Relaxed crystal structures

ZnSiO3 (Pbca), relaxed in r2SCAN:
{"group": "Pbca", "cell": {"a": 5.295, "b": 18.203, "c": 9.198}, "sites": [["Zn", "8c", 0.0857, 0.1262, 0.1415], ["Zn", "8c", 0.0889, 0.1237, 0.4852], ["Si", "8c", 0.0951, 0.7251, 0.6643], ["Si", "8c", 0.2186, 0.0272, 0.8339], ["O", "8c", 0.0663, 0.552, 0.715], ["O", "8c", 0.0974, 0.6852, 0.1662], ["O", "8c", 0.1234, 0.6882, 0.5057], ["O", "8c", 0.161, 0.1966, 0.757], ["O", "8c", 0.2114, 0.5675, 0.985], ["O", "8c", 0.2211, 0.5623, 0.3392]]}

Al2SiO5 (P-1), relaxed in PBE0:
{"group": "P-1", "cell": {"a": 7.124, "b": 7.848, "c": 5.571, "alpha": 89.94, "beta": 101.13, "gamma": 106.01}, "sites": [["Al", "2i", 0.3244, 0.704, 0.458], ["Al", "2i", 0.297, 0.6987, 0.9504], ["Al", "2i", 0.0995, 0.3865, 0.6405], ["Al", "2i", 0.1113, 0.9168, 0.1644], ["Si", "2i", 0.2962, 0.0649, 0.7066], ["Si", "2i", 0.2911, 0.3317, 0.1893], ["O", "2i", 0.11, 0.1467, 0.1286], ["O", "2i", 0.1226, 0.6853, 0.1811], ["O", "2i", 0.2745, 0.4547, 0.9552], ["O", "2i", 0.2826, 0.9349, 0.9347], ["O", "2i", 0.109, 0.1528, 0.6675], ["O", "2i", 0.1218, 0.6303, 0.639], ["O", "2i", 0.2816, 0.445, 0.4282], ["O", "2i", 0.2905, 0.9466, 0.4659], ["O", "2i", 0.5012, 0.2759, 0.2446], ["O", "2i", 0.5019, 0.2302, 0.7558]]}

MgSi2B2O8 (Pnma), relaxed in r2SCAN:
{"group": "Pnma", "cell": {"a": 8.06, "b": 7.782, "c": 8.105}, "sites": [["Mg", "4c", 0.412, 0.25, 0.0766], ["B", "8d", 0.2608, 0.4158, 0.416], ["Si", "8d", 0.0324, 0.9358, 0.213], ["O", "8d", 0.1593, 0.9642, 0.0661], ["O", "8d", 0.1319, 0.9464, 0.3893], ["O", "8d", 0.3877, 0.0821, 0.28], ["O", "4c", 0.5566, 0.25, 0.7066], ["O", "4c", 0.1732, 0.25, 0.4148]]}

Sr3Be4Si4B4O21 (P21), relaxed in r2SCAN:
{"group": "P2_1", "cell": {"a": 14.13, "b": 4.45, "c": 12.221, "beta": 112.85}, "sites": [["Sr", "2a", 0.9888, 0.4582, 0.2455], ["Sr", "2a", 0.3158, 0.46, 0.249], ["Sr", "2a", 0.6428, 0.4645, 0.2575], ["B", "2a", 0.093, 0.9629, 0.1157], ["B", "2a", 0.8991, 0.9531, 0.9964], ["B", "2a", 0.5172, 0.9598, 0.3844], ["B", "2a", 0.3993, 0.9478, 0.4994], ["Si", "2a", 0.4332, 0.9765, 0.1334], ["Si", "2a", 0.7715, 0.9812, 0.1235], ["Si", "2a", 0.1832, 0.9735, 0.3653], ["Si", "2a", 0.8483, 0.9878, 0.3791], ["Be", "2a", 0.2155, 0.957, 0.0053], ["Be", "2a", 0.5566, 0.9662, -0.002], ["Be", "2a", 0.0587, 0.9772, 0.5003], ["Be", "2a", 0.7148, 0.9514, 0.501], ["O", "2a", 0.1684, 0.8589, 0.2335], ["O", "2a", 0.5113, 0.8624, 0.265], ["O", "2a", 0.8535, 0.868, 0.2535], ["O", "2a", 0.9884, 0.9001, 0.1056], ["O", "2a", 0.1069, 0.291, 0.1076], ["O", "2a", 0.8811, 0.2901, 0.974], ["O", "2a", 0.3172, 0.9081, 0.1206], ["O", "2a", 0.4492, 0.3332, 0.1263], ["O", "2a", 0.1935, 0.3292, 0.979], ["O", "2a", 0.6584, 0.8953, 0.1128], ["O", "2a", 0.7876, 0.3356, 0.1172], ["O", "2a", 0.5379, 0.3246, 0.9715], ["O", "2a", 0.4192, 0.8984, 0.3933], ["O", "2a", 0.5403, 0.285, 0.3953], ["O", "2a", 0.3961, 0.2826, 0.5253], ["O", "2a", 0.0795, 0.8967, 0.3838], ["O", "2a", 0.2051, 0.3289, 0.3753], ["O", "2a", 0.0538, 0.3403, 0.5145], ["O", "2a", 0.7393, 0.9066, 0.3848], ["O", "2a", 0.8607, 0.3459, 0.3789], ["O", "2a", 0.7116, 0.3208, 0.5331]]}

Ba3Be4Si4B4O21 (P21), relaxed in r2SCAN:
{"group": "P2_1", "cell": {"a": 14.401, "b": 4.52, "c": 12.405, "beta": 112.86}, "sites": [["Ba", "2a", 0.9914, 0.447, 0.2461], ["Ba", "2a", 0.3205, 0.4497, 0.2517], ["Ba", "2a", 0.6472, 0.4556, 0.2534], ["B", "2a", 0.0932, 0.9639, 0.1148], ["B", "2a", 0.8991, 0.9515, 0.9954], ["B", "2a", 0.5181, 0.9602, 0.3855], ["B", "2a", 0.4001, 0.9461, 0.5009], ["Si", "2a", 0.4334, 0.9745, 0.132], ["Si", "2a", 0.7718, 0.9814, 0.1214], ["Si", "2a", 0.1849, 0.9727, 0.3678], ["Si", "2a", 0.8498, 0.9883, 0.3793], ["Be", "2a", 0.2154, 0.955, 0.0049], ["Be", "2a", 0.5566, 0.9637, 0.9973], ["Be", "2a", 0.0588, 0.9752, 0.502], ["Be", "2a", 0.7148, 0.9499, 0.5002], ["O", "2a", 0.1637, 0.8666, 0.2347], ["O", "2a", 0.5059, 0.8665, 0.2646], ["O", "2a", 0.8478, 0.8699, 0.2521], ["O", "2a", 0.9891, 0.9074, 0.1006], ["O", "2a", 0.1088, 0.2855, 0.1062], ["O", "2a", 0.8775, 0.2847, 0.9696], ["O", "2a", 0.3181, 0.9121, 0.1148], ["O", "2a", 0.4498, 0.3245, 0.1233], ["O", "2a", 0.1895, 0.3245, 0.9749], ["O", "2a", 0.6594, 0.9023, 0.1066], ["O", "2a", 0.7873, 0.3302, 0.1149], ["O", "2a", 0.5332, 0.3166, 0.9666], ["O", "2a", 0.4237, 0.906, 0.399], ["O", "2a", 0.5428, 0.279, 0.3966], ["O", "2a", 0.3953, 0.2769, 0.5298], ["O", "2a", 0.0855, 0.8986, 0.3915], ["O", "2a", 0.2071, 0.3221, 0.3798], ["O", "2a", 0.0533, 0.3335, 0.5199], ["O", "2a", 0.7437, 0.9173, 0.3887], ["O", "2a", 0.8655, 0.3393, 0.3789], ["O", "2a", 0.7101, 0.3157, 0.5371]]}

Ba3Be4Si4B4O21 (Pmn21), relaxed in r2SCAN:
{"group": "Pmn2_1", "cell": {"a": 11.397, "b": 14.409, "c": 4.519}, "sites": [["Ba", "2a", 0, 0.0831, 0.9449], ["Ba", "2a", 0, 0.4306, 0.95], ["Ba", "2a", 0, 0.7803, 0.9579], ["B", "4b", 0.3761, 0.0492, 0.9624], ["B", "4b", 0.2391, 0.9018, 0.95], ["Si", "4b", 0.372, 0.3889, 0.988], ["Si", "4b", 0.3698, 0.7359, 0.9785], ["Be", "4b", 0.259, 0.2103, 0.952], ["Be", "4b", 0.2493, 0.5596, 0.976], ["O", "2a", 0, 0.933, 0.3727], ["O", "2a", 0, 0.5702, 0.3763], ["O", "2a", 0, 0.2288, 0.3643], ["O", "4b", 0.3472, 0.9518, 0.9104], ["O", "4b", 0.3622, 0.0707, 0.2818], ["O", "4b", 0.2045, 0.888, 0.2772], ["O", "4b", 0.365, 0.2806, 0.9106], ["O", "4b", 0.3693, 0.405, 0.3388], ["O", "4b", 0.2322, 0.1977, 0.3229], ["O", "4b", 0.3595, 0.6268, 0.9076], ["O", "4b", 0.3634, 0.7553, 0.3269], ["O", "4b", 0.2277, 0.5456, 0.333]]}

Ba3Be4Si4B4O21 (Pmn21), relaxed in r2SCAN:
{"group": "Pmn2_1", "cell": {"a": 34.242, "b": 4.715, "c": 4.717}, "sites": [["Ba", "2a", 0, 0.7217, 0.455], ["Ba", "4b", 0.3303, 0.7014, 0.4426], ["B", "4b", 0.2885, 0.1975, 0.9637], ["B", "4b", 0.2532, 0.6888, 0.8622], ["Si", "4b", 0.3711, 0.1642, 0.9761], ["Si", "4b", 0.4562, 0.8125, 0.4771], ["Be", "4b", 0.4145, 0.656, 0.961], ["Be", "4b", 0.4135, 0.3185, 0.4626], ["O", "2a", 0, 0.2922, 0.8683], ["O", "4b", 0.3278, 0.2722, 0.8726], ["O", "4b", 0.2827, 0.8852, 0.8926], ["O", "4b", 0.284, 0.2272, 0.2742], ["O", "4b", 0.2393, 0.6045, 0.324], ["O", "4b", 0.3751, 0.8322, 0.9078], ["O", "4b", 0.3739, 0.2149, 0.3146], ["O", "4b", 0.4229, 0.6288, 0.3115], ["O", "4b", 0.4529, 0.1443, 0.4092], ["O", "4b", 0.4542, 0.7576, 0.8142], ["O", "4b", 0.4046, 0.3475, 0.811]]}

BaSr2Be4Si4B4O21 (Pmn21), relaxed in r2SCAN:
{"group": "Pmn2_1", "cell": {"a": 33.968, "b": 4.666, "c": 4.631}, "sites": [["Ba", "2a", 0, 0.7317, 0.4469], ["Sr", "4b", 0.3307, 0.6787, 0.4571], ["B", "4b", 0.2883, 0.19, 0.9529], ["B", "4b", 0.2524, 0.6835, 0.8638], ["Si", "4b", 0.3696, 0.1506, 0.9741], ["Si", "4b", 0.4557, 0.8019, 0.4758], ["Be", "4b", 0.4132, 0.6435, 0.9617], ["Be", "4b", 0.4123, 0.305, 0.4626], ["O", "2a", 0, 0.3065, 0.8695], ["O", "4b", 0.3273, 0.2728, 0.8564], ["O", "4b", 0.2833, 0.8763, 0.8795], ["O", "4b", 0.2847, 0.2276, 0.2695], ["O", "4b", 0.2405, 0.6144, 0.3083], ["O", "4b", 0.3728, 0.8143, 0.903], ["O", "4b", 0.3718, 0.201, 0.3193], ["O", "4b", 0.4212, 0.6199, 0.3148], ["O", "4b", 0.4525, 0.1358, 0.4025], ["O", "4b", 0.4535, 0.7505, 0.819], ["O", "4b", 0.4047, 0.3297, 0.8149]]}

BaSr2Be4Si4B4O21 (Pmn21), relaxed in r2SCAN:
{"group": "Pmn2_1", "cell": {"a": 34.109, "b": 4.694, "c": 4.499}, "sites": [["Ba", "2a", 0, 0.7344, 0.4411], ["Sr", "4b", 0.3306, 0.6737, 0.457], ["B", "4b", 0.2881, 0.1756, 0.9539], ["B", "4b", 0.2501, 0.6782, 0.9124], ["Si", "4b", 0.3693, 0.1412, 0.9736], ["Si", "4b", 0.4557, 0.7961, 0.476], ["Be", "4b", 0.4129, 0.6357, 0.9645], ["Be", "4b", 0.4124, 0.2971, 0.4642], ["O", "2a", 0, 0.3128, 0.8716], ["O", "4b", 0.327, 0.2584, 0.8521], ["O", "4b", 0.2825, 0.8686, 0.8896], ["O", "4b", 0.2851, 0.236, 0.2736], ["O", "4b", 0.2404, 0.621, 0.2799], ["O", "4b", 0.3726, 0.806, 0.9034], ["O", "4b", 0.3716, 0.1922, 0.3272], ["O", "4b", 0.4209, 0.612, 0.3215], ["O", "4b", 0.4525, 0.1279, 0.3999], ["O", "4b", 0.4534, 0.7457, 0.8284], ["O", "4b", 0.4047, 0.3219, 0.8207]]}

Ba3Be4Si4B4O21 (Pc), relaxed in r2SCAN:
{"group": "Pn", "cell": {"a": 11.434, "b": 14.403, "c": 4.519, "beta": 90.02}, "sites": [["Ba", "2a", 0.2461, 0.7443, 0.447], ["Ba", "2a", 0.2511, 0.0688, 0.4518], ["Ba", "2a", 0.2538, 0.3949, 0.4515], ["B", "2a", 0.1133, 0.8905, 0.9608], ["B", "2a", 0.9955, 0.7352, 0.9498], ["B", "2a", 0.3841, 0.2203, 0.9627], ["B", "2a", 0.5009, 0.0651, 0.9464], ["Si", "2a", 0.1328, 0.2199, 0.9791], ["Si", "2a", 0.1246, 0.566, 0.9764], ["Si", "2a", 0.3683, 0.8953, 0.9728], ["Si", "2a", 0.3823, 0.5593, 0.9818], ["Be", "2a", -0.0001, 0.0483, 0.9497], ["Be", "2a", 1.0043, 0.3899, 0.9681], ["Be", "2a", 0.5076, 0.7264, 0.9685], ["Be", "2a", 0.4967, 0.3802, 0.9518], ["O", "2a", 0.2348, 0.9183, 0.865], ["O", "2a", 0.2643, 0.2487, 0.8687], ["O", "2a", 0.2547, 0.6002, 0.8657], ["O", "2a", 0.0997, 0.7908, 0.9091], ["O", "2a", 0.1036, 0.9116, 0.2797], ["O", "2a", 0.9678, 0.7205, 0.2814], ["O", "2a", 0.1122, 0.1114, 0.9125], ["O", "2a", 0.1264, 0.237, 0.3304], ["O", "2a", 0.9637, 0.032, 0.3165], ["O", "2a", 0.1116, 0.4584, 0.8969], ["O", "2a", 0.1169, 0.5838, 0.3254], ["O", "2a", 0.9845, 0.3786, 0.3259], ["O", "2a", 0.3986, 0.1219, 0.9042], ["O", "2a", 0.3942, 0.2394, 0.2836], ["O", "2a", 0.5286, 0.0523, 0.2783], ["O", "2a", 0.3942, 0.7881, 0.9007], ["O", "2a", 0.3795, 0.9134, 0.3226], ["O", "2a", 0.5364, 0.7123, 0.3221], ["O", "2a", 0.3884, 0.4495, 0.9134], ["O", "2a", 0.3836, 0.5774, 0.3318], ["O", "2a", 0.5271, 0.3635, 0.3204]]}
